Relaxed structures from a DFT study of these cases:
- tricarbonyl(trimethylenemethane)ruthenium adsorbed on a full inhibitor layer of CF3COOH (bound by CF3COOH → C2O2F3* + ½ H2; 6.1 per nm²) on bare Cu(111)
- the reaction Ru(tmm)(CO)3 → Ru(tmm)(CO)2* + CO* (Ru(tmm)(CO)3 = tricarbonyl(trimethylenemethane)ruthenium) at a full inhibitor layer of CF3COOH (bound by CF3COOH → C2O2F3* + ½ H2; 6.1 per nm²) on bare Cu(111)
- the reaction [C2F3O2]* + Ru(tmm)(CO)3 → [C2F3O2]Ru(tmm)(CO)2* + CO (Ru(tmm)(CO)3 = tricarbonyl(trimethylenemethane)ruthenium) at a full inhibitor layer of CF3COOH (bound by CF3COOH → C2O2F3* + ½ H2; 6.1 per nm²) on bare Cu(111)
- the reaction Ru(tmm)(CO)3 → Ru(CO)3* + tmm* (Ru(tmm)(CO)3 = tricarbonyl(trimethylenemethane)ruthenium) at a full inhibitor layer of CF3COOH (bound by CF3COOH → C2O2F3* + ½ H2; 6.1 per nm²) on bare Cu(111)
- tricarbonyl(trimethylenemethane)ruthenium adsorbed on a full inhibitor layer of CF3COOH (bound by CF3COOH → C2O2F3* + ½ H2; 6.1 per nm²), less one molecule per cell, on bare Cu(111)
- the reaction Ru(tmm)(CO)3 → Ru(tmm)(CO)2* + CO* (Ru(tmm)(CO)3 = tricarbonyl(trimethylenemethane)ruthenium) at a full inhibitor layer of CF3COOH (bound by CF3COOH → C2O2F3* + ½ H2; 6.1 per nm²), less one molecule per cell, on bare Cu(111)
- the reaction [C2F3O2]* + Ru(tmm)(CO)3 → [C2F3O2]Ru(tmm)(CO)2* + CO (Ru(tmm)(CO)3 = tricarbonyl(trimethylenemethane)ruthenium) at a full inhibitor layer of CF3COOH (bound by CF3COOH → C2O2F3* + ½ H2; 6.1 per nm²), less one molecule per cell, on bare Cu(111)

They can include metastable forms and reference structures, such as a clean host or a free molecule. Learned potentials proposed many of the starting structures, and made any amorphous part.

A slab (C16Cu108F24O16), relaxed in r2SCAN+rVV10 with the first 54 atoms held:
164
Lattice="13.0813 0 0 -6.5407 11.3288 0 0 0 25" pbc="T T F"
Cu 2.907 0 6
Cu 7.267 0 6
Cu 11.628 0 6
Cu 0.727 1.259 6
Cu 5.087 1.259 6
Cu 9.448 1.259 6
Cu -1.454 2.518 6
Cu 2.907 2.518 6
Cu 7.267 2.518 6
Cu 0.727 3.776 6
Cu 5.087 3.776 6
Cu 9.448 3.776 6
Cu -1.454 5.035 6
Cu 2.907 5.035 6
Cu 7.267 5.035 6
Cu -3.634 6.294 6
Cu 0.727 6.294 6
Cu 5.087 6.294 6
Cu -1.454 7.553 6
Cu 2.907 7.553 6
Cu 7.267 7.553 6
Cu -3.634 8.811 6
Cu 0.727 8.811 6
Cu 5.087 8.811 6
Cu -5.814 10.07 6
Cu -1.453 10.07 6
Cu 2.907 10.07 6
Cu 1.454 0 8.056
Cu 5.814 0 8.056
Cu 10.174 0 8.056
Cu -0.727 1.259 8.056
Cu 3.634 1.259 8.056
Cu 7.994 1.259 8.056
Cu 1.454 2.518 8.056
Cu 5.814 2.518 8.056
Cu 10.174 2.518 8.056
Cu -0.727 3.776 8.056
Cu 3.634 3.776 8.056
Cu 7.994 3.776 8.056
Cu -2.907 5.035 8.056
Cu 1.454 5.035 8.056
Cu 5.814 5.035 8.056
Cu -0.727 6.294 8.056
Cu 3.634 6.294 8.056
Cu 7.994 6.294 8.056
Cu -2.907 7.553 8.056
Cu 1.454 7.553 8.056
Cu 5.814 7.553 8.056
Cu -5.087 8.811 8.056
Cu -0.727 8.811 8.056
Cu 3.634 8.811 8.056
Cu -2.907 10.07 8.056
Cu 1.454 10.07 8.056
Cu 5.814 10.07 8.056
Cu 4.364 0.008 10.077
Cu 2.171 1.266 10.103
Cu 10.899 1.269 10.082
Cu -0.014 2.513 10.139
Cu 8.696 2.496 10.101
Cu -2.165 3.765 10.121
Cu 6.527 3.756 10.148
Cu 0.001 5.014 10.134
Cu 8.702 5.024 10.07
Cu 2.181 6.239 10.117
Cu -2.17 6.27 10.121
Cu 6.515 6.261 10.126
Cu -0.013 7.519 10.076
Cu 4.372 7.523 10.105
Cu 8.71 7.534 10.066
Cu -2.178 8.787 10.088
Cu 2.17 8.785 10.073
Cu 6.518 8.8 10.077
Cu 4.347 10.048 10.076
Cu -4.372 10.06 10.064
Cu -0.007 10.069 10.097
Cu 2.152 11.313 10.093
Cu 6.517 11.316 10.08
Cu 6.535 1.269 10.172
Cu 4.34 2.503 10.175
Cu 2.18 3.745 10.189
Cu 4.362 5.026 10.166
Cu 9.448 3.784 12.041
Cu 0.675 1.206 12.078
Cu 9.421 1.233 12.064
Cu 7.285 5.068 12.138
Cu -3.651 6.322 12.088
Cu 0.755 6.279 12.123
Cu 2.917 7.535 12.066
Cu 7.298 7.577 12.066
Cu -3.657 8.798 12.111
Cu 0.74 8.808 12.062
Cu 5.089 8.832 12.123
Cu -1.503 10.044 12.08
Cu 2.877 9.994 12.081
Cu 7.28 10.04 12.089
Cu -3.642 11.257 12.051
Cu 5.057 11.307 12.065
Cu 5.071 1.195 12.187
Cu 11.578 2.518 12.22
Cu 5.096 3.731 12.165
Cu 0.688 3.764 12.195
Cu 2.912 5.022 12.221
Cu -1.508 5.053 12.199
Cu -1.513 7.579 12.162
Cu 0.727 11.279 12.184
Cu 2.854 2.427 12.28
Cu 7.314 2.515 12.25
Cu 5.108 6.341 12.252
O -0.025 7.648 13.574
O 10.315 0.272 13.71
O 0.704 0.709 13.958
O 7.73 5.104 14.043
O 5.081 0.768 14.096
O 5.067 3.756 14.1
O 0.532 3.876 14.142
O 5.273 8.978 14.065
O 2.598 1.893 14.226
O 11.296 2.207 14.247
O 7.867 2.861 14.172
O 3.132 4.897 14.158
O -1.32 5.151 14.16
O 5.321 6.738 14.23
O 0.62 11.25 14.152
C 10.736 1.15 14.548
C 1.68 1.157 14.628
C 7.938 4.023 14.644
C 6.095 0.314 14.678
C 4.139 4.369 14.678
C -0.343 4.577 14.697
C 5.374 7.897 14.697
C -0.095 8.249 14.753
F 2.1 9.068 15.077
O -1.037 8.873 15.154
F 1.814 6.938 15.277
C 1.244 8.124 15.529
C 10.422 0.802 16.022
F 9.809 3.904 16.012
F -4.389 10.637 15.954
C 1.714 0.578 16.061
C 8.491 4.175 16.085
C 5.979 0.293 16.223
F 9.112 0.993 16.213
C 4.265 4.462 16.216
C -0.174 4.768 16.228
C 5.585 8.061 16.225
F 4.161 10.851 16.258
F 8.35 5.415 16.532
F 6.348 9.127 16.469
F 0.485 0.556 16.58
F 5.546 4.389 16.583
F 1.106 4.679 16.579
F -0.635 5.974 16.59
F -1.742 11.144 16.603
F 6.077 1.556 16.66
F 3.756 5.604 16.671
F 3.612 3.452 16.787
F 6.174 6.997 16.753
F 4.398 8.24 16.817
F 1.093 8.268 16.828
F 0.397 10.899 16.788
F 2.507 1.236 16.882
F 11.091 1.555 16.875
F 7.944 3.336 16.949
F -0.846 3.837 16.9

A slab (C23Cu108F24H6O19Ru), relaxed in r2SCAN+rVV10 with the first 54 atoms held:
181
Lattice="13.0813 0 0 -6.5407 11.3288 0 0 0 30" pbc="T T F"
Cu 2.907 0 6
Cu 7.267 0 6
Cu 11.628 0 6
Cu 0.727 1.259 6
Cu 5.087 1.259 6
Cu 9.448 1.259 6
Cu -1.454 2.518 6
Cu 2.907 2.518 6
Cu 7.267 2.518 6
Cu 0.727 3.776 6
Cu 5.087 3.776 6
Cu 9.448 3.776 6
Cu -1.454 5.035 6
Cu 2.907 5.035 6
Cu 7.267 5.035 6
Cu -3.634 6.294 6
Cu 0.727 6.294 6
Cu 5.087 6.294 6
Cu -1.454 7.553 6
Cu 2.907 7.553 6
Cu 7.267 7.553 6
Cu -3.634 8.811 6
Cu 0.727 8.811 6
Cu 5.087 8.811 6
Cu -5.814 10.07 6
Cu -1.453 10.07 6
Cu 2.907 10.07 6
Cu 1.454 0 8.056
Cu 5.814 0 8.056
Cu 10.174 0 8.056
Cu -0.727 1.259 8.056
Cu 3.634 1.259 8.056
Cu 7.994 1.259 8.056
Cu 1.454 2.518 8.056
Cu 5.814 2.518 8.056
Cu 10.174 2.518 8.056
Cu -0.727 3.776 8.056
Cu 3.634 3.776 8.056
Cu 7.994 3.776 8.056
Cu -2.907 5.035 8.056
Cu 1.454 5.035 8.056
Cu 5.814 5.035 8.056
Cu -0.727 6.294 8.056
Cu 3.634 6.294 8.056
Cu 7.994 6.294 8.056
Cu -2.907 7.553 8.056
Cu 1.454 7.553 8.056
Cu 5.814 7.553 8.056
Cu -5.087 8.811 8.056
Cu -0.727 8.811 8.056
Cu 3.634 8.811 8.056
Cu -2.907 10.07 8.056
Cu 1.454 10.07 8.056
Cu 5.814 10.07 8.056
Cu 4.35 0 10.071
Cu 2.157 1.266 10.127
Cu 10.884 1.263 10.093
Cu -0.011 2.519 10.12
Cu 4.353 2.486 10.149
Cu 8.688 2.471 10.111
Cu 2.184 3.745 10.099
Cu 6.535 3.745 10.148
Cu 10.882 3.754 10.064
Cu -0.009 5.027 10.096
Cu 4.39 5.014 10.104
Cu 8.682 5.026 10.074
Cu -2.193 6.263 10.102
Cu 2.17 6.276 10.077
Cu -0.01 7.534 10.061
Cu 4.386 7.527 10.107
Cu 8.702 7.55 10.103
Cu -2.21 8.774 10.081
Cu 2.199 8.817 10.089
Cu -4.383 10.027 10.115
Cu 4.35 10.04 10.118
Cu -0.007 10.064 10.069
Cu -6.535 11.321 10.094
Cu 6.52 1.236 10.17
Cu 6.54 6.276 10.174
Cu 6.529 8.802 10.162
Cu 2.162 11.315 10.157
Cu 11.614 0.008 12.04
Cu 9.407 3.765 12.022
Cu 2.92 5.049 12.044
Cu 0.73 8.785 12.024
Cu -1.483 10.002 12.023
Cu -3.654 11.299 12.043
Cu 11.59 2.544 12.132
Cu 5.073 3.731 12.145
Cu 0.765 3.842 12.111
Cu -1.514 4.999 12.11
Cu 0.752 6.305 12.123
Cu 9.447 6.269 12.09
Cu -1.449 7.509 12.09
Cu 2.892 7.536 12.058
Cu 5.033 1.16 12.218
Cu 0.662 1.313 12.159
Cu 9.46 1.253 12.171
Cu 7.26 2.422 12.207
Cu 2.875 2.489 12.214
Cu 7.285 4.987 12.194
Cu 5.072 6.276 12.197
Cu 7.329 7.539 12.215
Cu -3.594 8.78 12.221
Cu 5.073 8.806 12.182
Cu 2.885 10.035 12.203
Cu -5.835 10.122 12.179
Cu 0.678 11.228 12.206
O -1.508 3.866 13.939
O -0.203 7.122 13.884
O 10.033 1.149 14.082
O 4.968 3.704 14.083
O 0.701 4.245 14.075
O 7.706 4.67 14.11
O -5.707 10.533 14.13
O 4.974 0.76 14.208
O 0.417 1.403 14.182
O 7.452 2.441 14.215
O 2.953 2.717 14.193
O 4.972 6.419 14.168
C 7.883 7.665 14.201
O 5.018 8.665 14.152
O 2.969 10.293 14.167
O 0.285 10.815 14.168
C -3.785 7.768 14.448
H 7.327 8.567 14.422
C -3.086 9.017 14.364
H -2.004 9.063 14.372
H -3.633 9.948 14.423
C -0.412 3.998 14.565
H 7.455 6.745 14.585
C 9.874 0.043 14.664
C 5.893 0.099 14.734
C 0.758 0.322 14.695
C 3.95 3.287 14.679
C 7.672 3.565 14.704
H -2.099 6.378 14.712
F 2.324 6.863 14.715
C 5.018 7.546 14.708
C 0.061 7.542 15.043
C -3.083 6.649 15.069
H 9.381 5.801 15.318
C 1.464 7.369 15.619
O -0.692 8.114 15.844
F 2.66 0.33 16.024
F 1.903 8.548 16.018
C 1.313 0.311 16.139
C -0.501 3.924 16.102
C 10.279 0.048 16.159
F 11.625 0.146 16.214
C 3.912 3.647 16.181
C 8.097 3.637 16.19
F 9.443 3.632 16.215
C 5.861 0.028 16.288
F 3.286 4.827 16.296
C 5.165 7.553 16.252
F -1.197 2.873 16.504
F -1.144 5.041 16.526
Ru -2.676 8.105 16.512
F 5.988 6.573 16.628
F 5.141 3.792 16.682
F 0.692 3.911 16.671
F 1.406 6.546 16.665
F 5.667 8.716 16.66
F -1.615 10.448 16.719
F 9.768 1.091 16.803
F 5.495 1.188 16.806
F 7.703 4.772 16.771
F 3.388 10.278 16.805
F -5.546 10.516 16.783
F 0.488 10.991 16.791
F 0.937 1.34 16.869
F 7.655 2.617 16.907
F 3.256 2.759 16.919
F 4.001 7.363 16.877
C -4.303 8.092 17.385
C -2.157 7.077 17.978
O 7.87 8.03 18.077
O -1.892 6.444 18.89
O -3.048 11.071 21.24
C 3.972 0.451 21.973

A slab (C22Cu108F24H6O18Ru), relaxed in r2SCAN+rVV10 with the first 54 atoms held:
179
Lattice="13.0813 0 0 -6.5407 11.3288 0 0 0 30" pbc="T T F"
Cu 2.907 0 6
Cu 7.267 0 6
Cu 11.628 0 6
Cu 0.727 1.259 6
Cu 5.087 1.259 6
Cu 9.448 1.259 6
Cu -1.454 2.518 6
Cu 2.907 2.518 6
Cu 7.267 2.518 6
Cu 0.727 3.776 6
Cu 5.087 3.776 6
Cu 9.448 3.776 6
Cu -1.454 5.035 6
Cu 2.907 5.035 6
Cu 7.267 5.035 6
Cu -3.634 6.294 6
Cu 0.727 6.294 6
Cu 5.087 6.294 6
Cu -1.454 7.553 6
Cu 2.907 7.553 6
Cu 7.267 7.553 6
Cu -3.634 8.811 6
Cu 0.727 8.811 6
Cu 5.087 8.811 6
Cu -5.814 10.07 6
Cu -1.453 10.07 6
Cu 2.907 10.07 6
Cu 1.454 0 8.056
Cu 5.814 0 8.056
Cu 10.174 0 8.056
Cu -0.727 1.259 8.056
Cu 3.634 1.259 8.056
Cu 7.994 1.259 8.056
Cu 1.454 2.518 8.056
Cu 5.814 2.518 8.056
Cu 10.174 2.518 8.056
Cu -0.727 3.776 8.056
Cu 3.634 3.776 8.056
Cu 7.994 3.776 8.056
Cu -2.907 5.035 8.056
Cu 1.454 5.035 8.056
Cu 5.814 5.035 8.056
Cu -0.727 6.294 8.056
Cu 3.634 6.294 8.056
Cu 7.994 6.294 8.056
Cu -2.907 7.553 8.056
Cu 1.454 7.553 8.056
Cu 5.814 7.553 8.056
Cu -5.087 8.811 8.056
Cu -0.727 8.811 8.056
Cu 3.634 8.811 8.056
Cu -2.907 10.07 8.056
Cu 1.454 10.07 8.056
Cu 5.814 10.07 8.056
Cu 4.35 0.001 10.071
Cu 2.156 1.266 10.127
Cu 10.884 1.263 10.092
Cu -0.011 2.52 10.119
Cu 8.687 2.471 10.111
Cu 2.184 3.745 10.1
Cu 6.534 3.745 10.148
Cu 10.882 3.754 10.064
Cu -0.009 5.028 10.097
Cu 4.39 5.014 10.105
Cu 8.682 5.026 10.074
Cu -2.192 6.263 10.102
Cu 2.17 6.277 10.077
Cu -0.01 7.534 10.061
Cu 4.386 7.527 10.107
Cu 8.702 7.55 10.103
Cu -2.21 8.774 10.081
Cu 2.199 8.818 10.089
Cu -4.383 10.027 10.115
Cu 4.35 10.04 10.117
Cu -0.007 10.064 10.069
Cu -6.535 11.321 10.093
Cu 6.519 1.236 10.171
Cu 4.353 2.486 10.15
Cu 6.54 6.276 10.174
Cu 6.529 8.802 10.162
Cu 2.162 11.316 10.158
Cu 11.614 0.008 12.038
Cu 9.406 3.766 12.023
Cu 2.919 5.049 12.044
Cu 0.731 8.786 12.023
Cu -1.483 10.002 12.023
Cu -3.654 11.299 12.043
Cu 11.589 2.543 12.13
Cu 5.071 3.731 12.145
Cu 0.765 3.841 12.112
Cu -1.515 4.998 12.111
Cu 0.752 6.306 12.124
Cu 9.446 6.269 12.09
Cu -1.448 7.51 12.088
Cu 2.892 7.536 12.058
Cu 5.033 1.16 12.221
Cu 0.661 1.313 12.158
Cu 9.46 1.255 12.171
Cu 7.258 2.423 12.209
Cu 2.874 2.488 12.215
Cu 7.283 4.988 12.193
Cu 5.072 6.276 12.198
Cu 7.329 7.539 12.215
Cu -3.594 8.779 12.22
Cu 5.074 8.806 12.183
Cu 2.887 10.037 12.203
Cu -5.834 10.122 12.178
Cu 0.678 11.229 12.207
O -1.508 3.875 13.94
O -0.204 7.117 13.883
O 10.02 1.162 14.086
O 4.963 3.706 14.083
O 0.702 4.24 14.076
O 7.709 4.673 14.109
O -5.7 10.533 14.128
O 4.974 0.754 14.211
O 0.409 1.4 14.18
O 7.445 2.444 14.217
O 2.953 2.709 14.194
O 4.973 6.42 14.169
C 7.887 7.666 14.2
O 5.022 8.665 14.153
O 2.98 10.3 14.164
O 0.295 10.823 14.17
C -3.781 7.769 14.446
H 7.331 8.568 14.421
C -3.082 9.019 14.361
H -1.999 9.064 14.364
H -3.628 9.949 14.42
C -0.412 4.001 14.566
H 7.46 6.747 14.585
C 5.898 0.098 14.736
C 9.872 0.053 14.665
C 0.757 0.322 14.694
C 3.949 3.283 14.68
C 7.671 3.568 14.705
H -2.095 6.38 14.712
F 2.319 6.829 14.712
C 5.021 7.546 14.709
C 0.066 7.539 15.039
C -3.078 6.652 15.068
H 9.387 5.805 15.321
C 1.47 7.359 15.612
O -0.682 8.121 15.838
F 2.657 0.324 16.025
F 1.924 8.541 15.986
C 1.31 0.313 16.138
C -0.501 3.928 16.103
C 10.275 0.055 16.16
F 11.621 0.146 16.217
C 3.912 3.64 16.184
C 8.099 3.642 16.189
F 9.445 3.637 16.211
C 5.866 0.024 16.291
F 3.28 4.815 16.303
C 5.166 7.553 16.254
F -1.197 2.877 16.506
F -1.144 5.045 16.526
Ru -2.668 8.114 16.507
F 5.998 6.58 16.628
F 5.143 3.791 16.68
F 0.691 3.915 16.672
F 1.408 6.556 16.672
F 5.656 8.719 16.665
F -1.618 10.451 16.722
F 9.768 1.098 16.805
F 5.51 1.185 16.812
F 7.706 4.777 16.77
F 3.378 10.285 16.803
F -5.557 10.522 16.786
F 0.49 10.976 16.792
F 0.937 1.346 16.864
F 7.658 2.623 16.909
F 3.265 2.746 16.922
F 4.003 7.348 16.876
C -4.296 8.105 17.378
C -2.147 7.09 17.976
O 7.875 8.045 18.067
O -1.881 6.459 18.889
